Relaxed structures from a DFT study of Mg substituting for Al at the (101)[010] symmetric tilt grain boundary in θ-CuAl2

They can include metastable forms and reference structures, such as a clean host or a free molecule. Learned potentials proposed many of the starting structures, and made any amorphous part.

A periodic cell (Al111Cu56Mg), relaxed in r2SCAN with the first 28 atoms held:
168
Lattice="9.0021 -3.8423 0 6.0014 7.6847 0 0 0 26.5595" pbc="T T T"
Cu 6.043 -1.487 0
Al 4.078 0.1 0
Al 10.079 0.101 0
Al 1.006 0.968 0
Al 7.007 0.969 0
Cu 3.042 2.355 0
Cu 9.043 2.356 0
Al 7.079 3.943 0
Al 13.08 3.943 0
Al 4.006 4.811 0
Al 10.007 4.811 0
Cu 6.042 6.198 0
Al 8.067 -1.391 1.569
Al 5.066 2.451 1.569
Al 11.068 2.452 1.569
Al 8.067 6.294 1.569
Cu 8.968 -3.787 1.955
Cu 5.968 0.055 1.955
Cu 11.969 0.055 1.955
Cu 8.968 3.897 1.955
Cu 8.968 -3.787 24.604
Cu 5.968 0.055 24.604
Cu 11.969 0.055 24.604
Cu 8.968 3.897 24.604
Al 8.067 -1.391 24.991
Al 5.066 2.451 24.991
Al 11.068 2.452 24.991
Al 8.067 6.294 24.991
Al 2.1 1.589 2.367
Al 8.101 1.588 2.365
Al 5.099 5.432 2.366
Al 11.102 5.432 2.366
Al 3.967 0.081 3.503
Al 9.968 0.082 3.504
Al 6.967 3.924 3.502
Al 12.97 3.925 3.505
Cu 9.002 -2.252 3.811
Cu 6.001 1.59 3.81
Cu 12.002 1.591 3.811
Cu 9.001 5.432 3.808
Al 6.958 -0.757 4.173
Al 3.956 3.085 4.174
Al 9.959 3.087 4.175
Al 6.958 6.928 4.174
Al 2.047 1.589 5.361
Al 8.049 1.59 5.362
Al 5.049 5.434 5.36
Al 11.049 5.433 5.362
Cu 3.004 -0.759 5.695
Cu 9.003 -0.757 5.698
Cu 6.004 3.084 5.695
Cu 12.004 3.087 5.697
Al 8.052 -3.098 6.038
Al 5.054 0.739 6.036
Al 11.052 0.746 6.041
Al 8.054 4.585 6.036
Al 6.958 -0.753 7.231
Al 3.962 3.088 7.226
Al 9.961 3.092 7.233
Al 6.962 6.931 7.226
Cu 3.01 0.748 7.568
Cu 9.011 0.751 7.57
Cu 6.011 4.588 7.569
Cu 12.011 4.591 7.573
Al 3.962 -1.602 7.903
Al 9.964 -1.601 7.904
Al 6.964 2.24 7.907
Al 12.975 2.246 7.896
Al 8.052 -3.099 9.101
Al 5.055 0.741 9.096
Al 11.064 0.752 9.083
Al 8.054 4.585 9.101
Cu 6.002 -1.603 9.46
Cu 3.012 2.239 9.458
Cu 9.013 2.24 9.463
Cu 6.015 6.083 9.454
Al 8.024 -0.082 9.749
Al 2.044 -0.104 9.753
Al 5.056 3.747 9.755
Al 11.042 3.751 9.771
Al 3.904 -1.602 10.916
Al 9.884 -1.616 10.852
Al 6.911 2.236 10.918
Al 12.921 2.246 10.904
Cu 6.047 -0.077 11.327
Cu 3.068 3.799 11.282
Cu 9.038 3.771 11.325
Cu 6.043 7.606 11.319
Al 6.908 -2.495 11.701
Al 3.953 1.377 11.692
Al 9.961 1.38 11.698
Al 6.936 5.209 11.711
Cu 8.889 -2.433 13.286
Al 4.992 -0.978 13.283
Mg 10.958 -0.976 13.281
Al 1.923 -0.128 13.298
Al 7.936 -0.139 13.295
Cu 5.971 1.464 13.284
Cu 11.979 1.487 13.284
Al 8.021 2.836 13.283
Al 14.019 2.832 13.283
Al 4.909 3.721 13.295
Al 10.923 3.723 13.292
Cu 8.96 5.306 13.286
Al 6.907 -2.5 14.87
Al 3.949 1.369 14.876
Al 9.96 1.375 14.871
Al 6.934 5.202 14.861
Cu 6.044 -0.077 15.244
Cu 9.036 3.77 15.247
Cu 3.062 3.797 15.287
Cu 6.039 7.605 15.254
Al 3.904 -1.6 15.649
Al 6.911 2.238 15.646
Al 9.885 -1.614 15.71
Al 12.919 2.246 15.659
Al 2.044 -0.105 16.807
Al 8.025 -0.084 16.814
Al 5.056 3.745 16.805
Al 11.043 3.749 16.793
Cu 6.002 -1.603 17.108
Cu 3.012 2.239 17.107
Cu 9.013 2.24 17.104
Cu 6.013 6.082 17.114
Al 8.048 -3.1 17.468
Al 5.051 0.742 17.469
Al 11.058 0.75 17.483
Al 8.049 4.584 17.467
Al 3.963 -1.601 18.663
Al 9.968 -1.599 18.663
Al 6.965 2.241 18.66
Al 12.974 2.246 18.67
Cu 3.008 0.747 18.994
Cu 9.009 0.75 18.994
Cu 6.008 4.586 18.994
Cu 12.009 4.589 18.992
Al 6.96 -0.753 19.336
Al 3.964 3.086 19.338
Al 9.962 3.091 19.333
Al 6.963 6.93 19.338
Al 8.049 -3.1 20.525
Al 5.049 0.742 20.526
Al 11.05 0.745 20.523
Al 8.049 4.585 20.526
Cu 3.004 -0.758 20.869
Cu 9.004 -0.757 20.868
Cu 6.004 3.084 20.869
Cu 12.004 3.087 20.868
Al 2.044 1.587 21.2
Al 8.046 1.589 21.199
Al 5.045 5.431 21.201
Al 11.046 5.432 21.201
Al 6.961 -0.757 22.389
Al 3.96 3.085 22.387
Al 9.961 3.086 22.388
Al 6.96 6.928 22.386
Cu 9.001 -2.253 22.751
Cu 6 1.589 22.752
Cu 12 1.589 22.75
Cu 9 5.431 22.753
Al 3.966 0.08 23.062
Al 9.966 0.081 23.063
Al 6.965 3.923 23.062
Al 12.968 3.923 23.061
Al 2.099 1.587 24.196
Al 8.101 1.587 24.196
Al 5.099 5.429 24.197
Al 11.103 5.428 24.196

A slab (Al111Cu56Mg), relaxed in r2SCAN with the first 28 atoms held:
168
Lattice="9.0021 -3.8423 0 6.0014 7.6847 0 0 0 38.04" pbc="T T F"
Cu 5.957 0.001 16.125
Cu 11.958 0.001 16.125
Cu 8.958 3.843 16.125
Cu 14.96 3.843 16.125
Al 8.061 -1.443 16.526
Al 5.061 2.399 16.526
Al 11.062 2.399 16.526
Al 8.061 6.241 16.526
Cu 6.03 -1.553 18.077
Al 4.078 0.04 18.078
Al 10.079 0.041 18.078
Al 1.004 0.894 18.084
Al 7.005 0.895 18.084
Cu 3.03 2.289 18.077
Cu 9.031 2.29 18.077
Al 7.079 3.883 18.078
Al 13.08 3.883 18.078
Al 4.005 4.737 18.084
Al 10.006 4.737 18.084
Cu 6.03 6.132 18.077
Al 8.042 -1.456 19.645
Al 5.041 2.386 19.645
Al 11.043 2.386 19.645
Al 8.042 6.228 19.645
Cu 5.951 -0.002 20.035
Cu 11.953 -0.001 20.035
Cu 8.952 3.841 20.035
Cu 14.954 3.84 20.035
Mg 10.032 1.457 6.311
Al 7.327 -2.107 6.483
Al 4.299 1.657 6.52
Al 7.295 5.595 6.506
Cu 6.001 -0.047 6.761
Cu 3.054 3.755 6.782
Cu 14.97 3.813 6.766
Cu 8.93 3.863 6.822
Al 4.002 -1.561 7.146
Al 10.048 -1.581 7.103
Al 12.989 2.212 7.129
Al 7.017 2.255 7.11
Al 2.014 -0.077 8.315
Al 8.037 -0.099 8.308
Al 5.06 3.729 8.311
Al 11.02 3.727 8.267
Cu 6.011 -1.632 8.65
Cu 3.024 2.202 8.68
Cu 9.001 2.238 8.655
Cu 5.998 6.071 8.662
Al 8.024 -3.139 8.997
Al 5.045 0.68 9.028
Al 11.044 0.689 8.986
Al 8.012 4.56 9.042
Al 9.971 -1.65 10.182
Al 3.972 -1.649 10.188
Al 6.962 2.21 10.177
Al 12.956 2.205 10.165
Cu 2.994 0.682 10.543
Cu 8.997 0.695 10.513
Cu 5.974 4.542 10.538
Cu 11.992 4.533 10.52
Al 9.955 3.047 10.844
Al 6.957 -0.805 10.851
Al 3.954 3.03 10.87
Al 6.952 6.884 10.862
Al 8.033 -3.153 12.046
Al 11.03 0.69 12.043
Al 8.034 4.526 12.049
Al 5.041 0.682 12.052
Cu 2.99 -0.814 12.403
Cu 8.99 -0.807 12.391
Cu 5.992 3.031 12.401
Cu 11.99 3.029 12.387
Al 2.024 1.534 12.726
Al 8.032 1.54 12.718
Al 5.034 5.386 12.725
Al 11.035 5.377 12.721
Al 6.943 -0.81 13.907
Al 3.942 3.031 13.908
Al 9.946 3.031 13.907
Al 6.945 6.875 13.914
Cu 8.983 -2.305 14.271
Cu 5.984 1.536 14.275
Cu 11.987 1.535 14.267
Cu 8.988 5.376 14.274
Al 3.95 0.023 14.594
Al 9.952 0.025 14.586
Al 6.95 3.866 14.595
Al 12.953 3.865 14.587
Al 2.081 1.534 15.718
Al 8.087 1.533 15.718
Al 5.083 5.378 15.72
Al 11.089 5.373 15.722
Al 2.079 1.533 20.449
Al 8.081 1.533 20.45
Al 5.08 5.376 20.451
Al 11.081 5.376 20.451
Al 3.946 0.029 21.576
Al 9.948 0.028 21.576
Al 6.947 3.871 21.576
Al 12.949 3.871 21.577
Cu 8.983 -2.309 21.894
Cu 5.983 1.534 21.893
Cu 11.983 1.534 21.894
Cu 8.983 5.376 21.893
Al 6.943 -0.811 22.25
Al 3.942 3.031 22.249
Al 6.943 6.873 22.249
Al 9.943 3.031 22.25
Al 2.036 1.532 23.434
Al 8.036 1.533 23.434
Al 5.036 5.376 23.434
Al 11.038 5.376 23.434
Cu 2.988 -0.814 23.776
Cu 8.99 -0.814 23.776
Cu 5.989 3.029 23.775
Cu 11.991 3.029 23.776
Al 8.038 -3.157 24.122
Al 5.037 0.686 24.122
Al 11.039 0.685 24.122
Al 8.038 4.528 24.121
Al 6.952 -0.808 25.312
Al 3.952 3.034 25.313
Al 9.953 3.035 25.312
Al 6.953 6.877 25.312
Cu 2.991 0.691 25.64
Cu 8.992 0.691 25.639
Cu 5.992 4.533 25.639
Cu 11.993 4.533 25.639
Al 3.956 -1.652 25.987
Al 9.957 -1.652 25.987
Al 6.956 2.19 25.987
Al 12.958 2.19 25.987
Al 8.045 -3.146 27.168
Al 5.044 0.696 27.168
Al 11.045 0.696 27.168
Al 8.044 4.539 27.168
Cu 6.006 -1.655 27.508
Cu 3.005 2.188 27.509
Cu 9.007 2.188 27.508
Cu 6.006 6.03 27.508
Al 2.037 -0.154 27.851
Al 8.039 -0.154 27.85
Al 5.038 3.688 27.85
Al 11.04 3.688 27.85
Al 3.979 -1.653 29.034
Al 9.98 -1.653 29.034
Al 6.979 2.19 29.034
Al 12.981 2.189 29.035
Cu 5.994 -0.124 29.373
Cu 2.993 3.718 29.373
Cu 8.995 3.718 29.373
Cu 5.994 7.561 29.373
Al 6.978 -2.429 29.733
Al 3.977 1.413 29.733
Al 9.978 1.413 29.733
Al 6.978 5.256 29.733
Al 1.997 -0.079 30.888
Al 7.999 -0.08 30.887
Al 4.998 3.763 30.887
Al 11 3.763 30.887
Cu 9.022 -2.377 31.269
Cu 6.021 1.465 31.269
Cu 12.023 1.465 31.269
Cu 9.022 5.307 31.269
Al 4.677 -0.601 31.534
Al 10.678 -0.602 31.534
Al 7.678 3.241 31.534
Al 13.679 3.241 31.535

A slab (Al111Cu56Mg), relaxed in r2SCAN with the first 28 atoms held:
168
Lattice="9.0021 -3.8423 0 6.0014 7.6847 0 0 0 38.04" pbc="T T F"
Cu 5.957 0.001 16.125
Cu 11.958 0.001 16.125
Cu 8.958 3.843 16.125
Cu 14.96 3.843 16.125
Al 8.061 -1.443 16.526
Al 5.061 2.399 16.526
Al 11.062 2.399 16.526
Al 8.061 6.241 16.526
Cu 6.03 -1.553 18.077
Al 4.078 0.04 18.078
Al 10.079 0.041 18.078
Al 1.004 0.894 18.084
Al 7.005 0.895 18.084
Cu 3.03 2.289 18.077
Cu 9.031 2.29 18.077
Al 7.079 3.883 18.078
Al 13.08 3.883 18.078
Al 4.005 4.737 18.084
Al 10.006 4.737 18.084
Cu 6.03 6.132 18.077
Al 8.042 -1.456 19.645
Al 5.041 2.386 19.645
Al 11.043 2.386 19.645
Al 8.042 6.228 19.645
Cu 5.951 -0.002 20.035
Cu 11.953 -0.001 20.035
Cu 8.952 3.841 20.035
Cu 14.954 3.84 20.035
Al 7.142 -2.25 6.533
Al 10.31 1.731 6.487
Al 4.324 1.752 6.495
Al 7.328 5.606 6.488
Mg 10.048 -1.522 6.711
Cu 5.98 -0.04 6.749
Cu 8.971 3.816 6.752
Cu 14.932 3.78 6.761
Cu 3.088 3.898 6.751
Al 4.02 -1.577 7.103
Al 7.007 2.272 7.108
Al 12.991 2.313 7.177
Al 2.016 -0.054 8.281
Al 7.958 -0.079 8.325
Al 5.049 3.767 8.311
Al 10.991 3.776 8.31
Cu 3.009 2.238 8.623
Cu 8.996 2.221 8.648
Cu 5.978 -1.612 8.691
Cu 6.011 6.074 8.664
Al 8.033 -3.131 9.019
Al 5.019 0.705 8.998
Al 11.031 0.693 8.987
Al 8.016 4.545 9
Al 3.939 -1.638 10.178
Al 9.978 -1.635 10.162
Al 6.96 2.197 10.174
Al 12.959 2.202 10.187
Cu 2.987 0.703 10.514
Cu 8.989 0.684 10.517
Cu 5.988 4.537 10.532
Cu 11.98 4.531 10.538
Al 3.956 3.04 10.843
Al 6.938 -0.8 10.883
Al 9.949 3.033 10.852
Al 6.959 6.884 10.854
Al 8.032 -3.156 12.043
Al 5.023 0.696 12.049
Al 11.037 0.68 12.035
Al 8.036 4.53 12.044
Cu 2.984 -0.804 12.395
Cu 8.989 -0.813 12.392
Cu 5.989 3.032 12.396
Cu 11.984 3.028 12.401
Al 2.027 1.543 12.712
Al 8.027 1.532 12.716
Al 5.029 5.379 12.724
Al 11.025 5.381 12.724
Al 6.944 -0.81 13.91
Al 3.942 3.027 13.91
Al 9.94 3.028 13.91
Al 6.943 6.875 13.909
Cu 8.984 -2.308 14.271
Cu 5.986 1.537 14.275
Cu 11.984 1.531 14.27
Cu 8.983 5.378 14.27
Al 3.95 0.024 14.589
Al 9.953 0.019 14.585
Al 6.951 3.865 14.591
Al 12.952 3.864 14.59
Al 2.083 1.532 15.718
Al 8.087 1.532 15.72
Al 5.083 5.376 15.72
Al 11.085 5.375 15.718
Al 11.081 5.375 20.45
Al 2.079 1.534 20.45
Al 8.08 1.533 20.451
Al 5.079 5.376 20.451
Al 3.946 0.028 21.576
Al 9.948 0.029 21.576
Al 6.947 3.871 21.576
Al 12.948 3.872 21.577
Cu 8.983 -2.308 21.893
Cu 5.982 1.534 21.894
Cu 11.984 1.534 21.894
Cu 8.983 5.377 21.894
Al 6.943 -0.811 22.25
Al 3.942 3.032 22.249
Al 9.944 3.032 22.25
Al 6.943 6.874 22.249
Al 2.035 1.534 23.434
Al 8.036 1.533 23.434
Al 5.036 5.375 23.434
Al 11.037 5.376 23.434
Cu 2.988 -0.813 23.776
Cu 8.99 -0.813 23.776
Cu 5.989 3.029 23.776
Cu 11.99 3.03 23.776
Al 8.038 -3.156 24.122
Al 5.037 0.686 24.122
Al 11.039 0.686 24.122
Al 8.037 4.528 24.122
Al 6.952 -0.807 25.312
Al 3.952 3.036 25.312
Al 9.953 3.035 25.313
Al 6.952 6.878 25.313
Cu 2.99 0.691 25.639
Cu 8.992 0.691 25.64
Cu 5.991 4.534 25.64
Cu 11.993 4.534 25.64
Al 3.955 -1.651 25.988
Al 9.956 -1.652 25.987
Al 6.956 2.191 25.987
Al 12.957 2.191 25.987
Al 8.044 -3.145 27.168
Al 5.043 0.697 27.168
Al 11.045 0.697 27.168
Al 8.044 4.539 27.168
Cu 6.006 -1.654 27.509
Cu 3.005 2.188 27.508
Cu 9.007 2.188 27.509
Cu 6.006 6.031 27.508
Al 2.037 -0.154 27.85
Al 8.039 -0.154 27.85
Al 5.038 3.689 27.851
Al 11.04 3.689 27.851
Al 3.978 -1.652 29.035
Al 9.98 -1.653 29.035
Al 6.98 2.19 29.035
Al 12.981 2.19 29.035
Cu 5.994 -0.124 29.374
Cu 2.993 3.719 29.374
Cu 8.995 3.719 29.374
Cu 5.994 7.561 29.374
Al 6.977 -2.429 29.734
Al 3.977 1.414 29.733
Al 9.978 1.414 29.734
Al 6.977 5.256 29.734
Al 1.998 -0.079 30.887
Al 7.999 -0.079 30.887
Al 4.998 3.764 30.888
Al 11 3.763 30.888
Cu 9.022 -2.377 31.269
Cu 6.021 1.465 31.269
Cu 12.023 1.465 31.27
Cu 9.022 5.308 31.269
Al 4.677 -0.601 31.535
Al 10.678 -0.601 31.535
Al 7.678 3.241 31.535
Al 13.68 3.24 31.535

A slab (Al111Cu56Mg), relaxed in r2SCAN with the first 28 atoms held:
168
Lattice="9.0021 -3.8423 0 6.0014 7.6847 0 0 0 38.04" pbc="T T F"
Cu 5.957 0.001 16.125
Cu 11.958 0.001 16.125
Cu 8.958 3.843 16.125
Cu 14.96 3.843 16.125
Al 8.061 -1.443 16.526
Al 5.061 2.399 16.526
Al 11.062 2.399 16.526
Al 8.061 6.241 16.526
Cu 6.03 -1.553 18.077
Al 4.078 0.04 18.078
Al 10.079 0.041 18.078
Al 1.004 0.894 18.084
Al 7.005 0.895 18.084
Cu 3.03 2.289 18.077
Cu 9.031 2.29 18.077
Al 7.079 3.883 18.078
Al 13.08 3.883 18.078
Al 4.005 4.737 18.084
Al 10.006 4.737 18.084
Cu 6.03 6.132 18.077
Al 8.042 -1.456 19.645
Al 5.041 2.386 19.645
Al 11.043 2.386 19.645
Al 8.042 6.228 19.645
Cu 5.951 -0.002 20.035
Cu 11.953 -0.001 20.035
Cu 8.952 3.841 20.035
Cu 14.954 3.84 20.035
Al 7.317 -2.097 6.495
Al 4.314 1.744 6.496
Al 10.318 1.746 6.496
Al 7.314 5.585 6.496
Cu 5.971 -0.026 6.759
Cu 11.972 -0.025 6.759
Cu 8.971 3.817 6.76
Cu 14.973 3.817 6.759
Al 3.993 -1.568 7.143
Al 9.995 -1.568 7.142
Al 6.993 2.275 7.143
Al 12.996 2.275 7.142
Al 2.011 -0.079 8.302
Al 8.012 -0.079 8.302
Al 5.012 3.764 8.302
Al 11.014 3.764 8.303
Cu 5.998 -1.62 8.651
Cu 2.998 2.223 8.651
Cu 8.999 2.223 8.651
Cu 5.998 6.065 8.652
Al 8.016 -3.144 9.004
Al 5.016 0.698 9.004
Al 11.018 0.698 9.005
Al 8.017 4.541 9.005
Al 3.956 -1.643 10.178
Al 9.958 -1.643 10.177
Al 6.956 2.199 10.177
Al 12.958 2.2 10.178
Cu 2.98 0.691 10.527
Cu 8.982 0.691 10.527
Cu 5.981 4.533 10.527
Cu 11.983 4.534 10.527
Al 6.946 -0.802 10.854
Al 3.945 3.04 10.853
Al 9.946 3.04 10.853
Al 6.945 6.882 10.854
Al 8.028 -3.156 12.044
Al 5.027 0.687 12.044
Al 11.028 0.687 12.044
Al 8.028 4.528 12.044
Cu 2.983 -0.812 12.395
Cu 8.985 -0.812 12.395
Cu 5.984 3.03 12.394
Cu 11.985 3.031 12.395
Al 2.025 1.538 12.719
Al 8.026 1.538 12.719
Al 5.025 5.38 12.719
Al 11.027 5.38 12.719
Al 6.94 -0.814 13.908
Al 3.939 3.028 13.909
Al 9.941 3.029 13.908
Al 6.939 6.871 13.908
Cu 8.983 -2.309 14.27
Cu 5.982 1.533 14.269
Cu 11.983 1.533 14.269
Cu 8.982 5.375 14.27
Al 3.949 0.021 14.59
Al 9.95 0.021 14.59
Al 6.95 3.863 14.59
Al 12.951 3.863 14.59
Al 2.083 1.532 15.72
Al 8.083 1.532 15.719
Al 5.083 5.374 15.719
Al 11.085 5.374 15.72
Al 11.082 5.374 20.449
Al 2.077 1.534 20.452
Al 8.083 1.532 20.451
Al 5.079 5.376 20.451
Al 3.949 0.026 21.574
Al 9.948 0.028 21.583
Al 6.947 3.872 21.574
Al 12.948 3.871 21.582
Cu 8.982 -2.311 21.899
Cu 5.983 1.537 21.888
Cu 11.985 1.534 21.897
Cu 8.984 5.374 21.892
Al 6.944 -0.812 22.248
Al 3.942 3.03 22.252
Al 9.945 3.03 22.251
Al 6.946 6.873 22.251
Al 2.037 1.529 23.436
Al 8.037 1.532 23.43
Al 5.036 5.375 23.436
Al 11.038 5.372 23.435
Cu 2.99 -0.816 23.771
Cu 8.99 -0.816 23.784
Cu 5.992 3.028 23.774
Cu 11.991 3.029 23.782
Al 8.046 -3.161 24.136
Al 5.035 0.683 24.107
Al 11.041 0.683 24.126
Al 8.043 4.525 24.12
Al 6.928 -0.809 25.282
Al 3.96 3.029 25.307
Al 9.955 3.036 25.32
Al 6.964 6.861 25.316
Cu 2.998 0.683 25.641
Cu 8.994 0.695 25.64
Cu 5.994 4.53 25.641
Cu 11.994 4.534 25.652
Al 3.945 -1.657 25.987
Al 9.962 -1.664 25.978
Al 6.955 2.195 25.981
Al 12.955 2.185 25.993
Al 8.04 -3.153 27.18
Al 5.039 0.7 27.176
Al 11.05 0.692 27.182
Al 8.034 4.54 27.184
Cu 5.985 -1.658 27.52
Cu 3.032 2.193 27.499
Cu 9 2.199 27.516
Cu 5.998 6.028 27.513
Al 7.872 -0.03 27.782
Al 2.041 -0.179 27.856
Al 5.034 3.701 27.859
Al 11.034 3.687 27.868
Mg 9.905 -1.613 29.015
Al 3.974 -1.668 29.069
Al 6.95 2.228 29.071
Al 12.97 2.186 29.056
Cu 5.955 -0.118 29.4
Cu 3.016 3.74 29.388
Cu 8.99 3.708 29.393
Cu 5.961 7.517 29.408
Al 3.944 1.427 29.748
Al 6.971 5.239 29.75
Al 6.961 -2.438 29.758
Al 9.97 1.409 29.753
Al 1.963 -0.075 30.895
Al 7.97 -0.076 30.911
Al 4.993 3.767 30.922
Al 10.98 3.756 30.92
Cu 8.976 -2.388 31.333
Cu 6.004 1.465 31.293
Cu 12.003 1.459 31.299
Cu 9.009 5.307 31.295
Al 4.639 -0.582 31.564
Al 10.657 -0.6 31.574
Al 7.677 3.231 31.567
Al 13.665 3.218 31.57
